Relaxed structures: P63/mmc Ru(10-10) on R-3m RbHoS2(10-14)

6 cells of Ru(10-10) on 2 of RbHoS2(10-14), with [1-210] along [1-210]; the film is strained by +4.4% and −0.7% in the plane and −0.7% along its normal. The learned potential PET-MAD placed the film on the substrate, for up to three pairs of terminations. DFT then relaxed up to 6 Å on each side of the interface, with the rest of the substrate held and the rest of the film rigid, and the same atoms of each slab alone.

The interface (Ho14Rb14Ru60S28), relaxed in r2SCAN+rVV10:
116
Lattice="8.0449 0 0 0 8.9111 0 0 0 44.8" pbc="T T F"
S 2.013 0.568 7.323
S 6.036 0.568 7.323
Rb 0.006 6.814 7.277
Rb 4.028 6.814 7.277
S 2.012 4.207 7.75
S 6.035 4.207 7.75
Ho 0 2.296 7.762
Ho 4.022 2.296 7.762
S 0.001 2.391 10.405
S 4.023 2.391 10.405
Ho 2.011 4.304 10.511
Ho 6.033 4.304 10.511
Rb 2.013 8.681 10.504
Rb 6.036 8.681 10.504
S 0 6.141 10.724
S 4.022 6.141 10.724
S 2.011 4.248 13.296
S 6.034 4.248 13.296
Rb 0 1.648 13.523
Rb 4.022 1.648 13.523
Ho 0 6.104 13.523
Ho 4.022 6.104 13.523
S 2.011 7.959 13.751
S 6.034 7.959 13.751
S 0 6.064 16.268
S 4.022 6.064 16.268
Rb 2.011 3.464 16.496
Rb 6.034 3.464 16.496
Ho 2.011 7.919 16.496
Ho 6.034 7.919 16.496
S 0 0.863 16.724
S 4.022 0.863 16.724
S 2.011 7.88 19.241
S 6.034 7.88 19.241
Ho 0 0.824 19.469
Ho 4.022 0.824 19.469
Rb 0 5.28 19.469
Rb 4.022 5.28 19.469
S 2.011 2.679 19.697
S 6.034 2.679 19.697
S 0 0.773 22.171
S 4.021 0.773 22.171
Rb 6.033 7.028 22.354
Ho 2.011 2.608 22.451
Ho 6.033 2.638 22.467
Rb 2.011 7.053 22.471
S 0.034 4.433 22.753
S 3.987 4.433 22.753
S 6.033 2.507 25.19
Rb 4.076 8.85 25.188
Rb 7.989 8.851 25.188
S 6.033 6.235 25.402
S 2.011 2.439 25.488
Ho 4.034 4.393 25.568
Ho 8.032 4.394 25.568
S 2.011 6.306 25.696
Ru 6.035 2.337 27.622
Ru 0.712 2.261 27.694
Ru 3.313 2.26 27.694
Ru 0.702 6.673 27.735
Ru 3.324 6.67 27.735
Ru 6.035 6.773 27.685
Ru 2.012 4.44 28.425
Ru 2.013 8.9 28.421
Ru 4.691 8.873 28.432
Ru 7.38 8.873 28.432
Ru 4.711 4.43 28.457
Ru 7.36 4.429 28.457
Ru 2.012 2.219 29.897
Ru 4.699 2.197 29.885
Ru 7.37 2.197 29.885
Ru 4.707 6.646 29.931
Ru 7.363 6.646 29.931
Ru 2.012 6.665 29.92
Ru 0.671 0.013 30.677
Ru 3.353 0.012 30.677
Ru 6.035 0.045 30.68
Ru 0.667 4.461 30.684
Ru 3.357 4.46 30.684
Ru 6.035 4.487 30.707
Ru 0.671 2.229 32.255
Ru 3.354 2.229 32.255
Ru 6.035 2.233 32.266
Ru 0.671 6.69 32.261
Ru 3.355 6.69 32.261
Ru 6.035 6.695 32.278
Ru 2.014 4.452 32.993
Ru 4.695 4.452 32.993
Ru 7.377 4.452 32.993
Ru 2.014 8.907 32.993
Ru 4.695 8.907 32.993
Ru 7.377 8.907 32.993
Ru 2.011 2.221 34.582
Ru 4.693 2.221 34.582
Ru 7.375 2.221 34.582
Ru 2.011 6.677 34.582
Ru 4.693 6.677 34.582
Ru 7.375 6.677 34.582
Ru 0.669 4.452 35.338
Ru 3.351 4.452 35.338
Ru 6.033 4.452 35.338
Ru 0.669 8.908 35.338
Ru 3.351 8.908 35.338
Ru 6.033 8.908 35.338
Ru 0.672 2.22 36.856
Ru 3.354 2.22 36.856
Ru 6.035 2.22 36.856
Ru 0.672 6.675 36.856
Ru 3.354 6.675 36.856
Ru 6.036 6.675 36.856
Ru 2.012 4.447 37.481
Ru 4.694 4.447 37.481
Ru 7.375 4.447 37.481
Ru 2.012 8.903 37.481
Ru 4.694 8.903 37.481
Ru 7.375 8.903 37.481

The strained slab of P63/mmc Ru(10-10) alone (Ru60), relaxed in r2SCAN+rVV10:
60
Lattice="8.0449 0 0 0 8.9111 0 0 0 23.04" pbc="T T F"
Ru 0.676 2.221 6.648
Ru 3.357 2.221 6.648
Ru 6.039 2.221 6.648
Ru 0.676 6.677 6.648
Ru 3.357 6.677 6.648
Ru 6.039 6.677 6.648
Ru 2.018 4.447 7.297
Ru 4.699 4.447 7.297
Ru 7.381 4.447 7.297
Ru 2.018 8.903 7.297
Ru 4.699 8.903 7.297
Ru 7.381 8.903 7.297
Ru 2.017 2.22 8.828
Ru 4.699 2.22 8.828
Ru 7.38 2.22 8.828
Ru 2.017 6.676 8.828
Ru 4.699 6.676 8.828
Ru 7.38 6.676 8.828
Ru 0.677 4.449 9.576
Ru 3.358 4.449 9.576
Ru 6.04 4.449 9.576
Ru 0.677 8.905 9.576
Ru 3.358 8.905 9.576
Ru 6.04 8.905 9.576
Ru 0.676 2.222 11.156
Ru 3.358 2.222 11.156
Ru 6.039 2.222 11.156
Ru 0.676 6.677 11.156
Ru 3.358 6.677 11.156
Ru 6.039 6.677 11.156
Ru 2.018 4.449 11.886
Ru 4.7 4.449 11.886
Ru 7.381 4.449 11.886
Ru 2.018 8.904 11.886
Ru 4.7 8.904 11.886
Ru 7.381 8.904 11.886
Ru 2.015 2.219 13.475
Ru 4.697 2.219 13.475
Ru 7.379 2.219 13.475
Ru 2.015 6.674 13.475
Ru 4.697 6.674 13.475
Ru 7.379 6.674 13.475
Ru 0.674 4.45 14.231
Ru 3.355 4.45 14.231
Ru 6.037 4.45 14.231
Ru 0.674 8.905 14.231
Ru 3.355 8.905 14.231
Ru 6.037 8.905 14.231
Ru 0.676 2.217 15.749
Ru 3.358 2.217 15.749
Ru 6.04 2.217 15.749
Ru 0.676 6.673 15.749
Ru 3.358 6.673 15.749
Ru 6.04 6.673 15.749
Ru 2.016 4.444 16.374
Ru 4.698 4.444 16.374
Ru 7.379 4.444 16.374
Ru 2.016 8.9 16.374
Ru 4.698 8.9 16.374
Ru 7.379 8.9 16.374
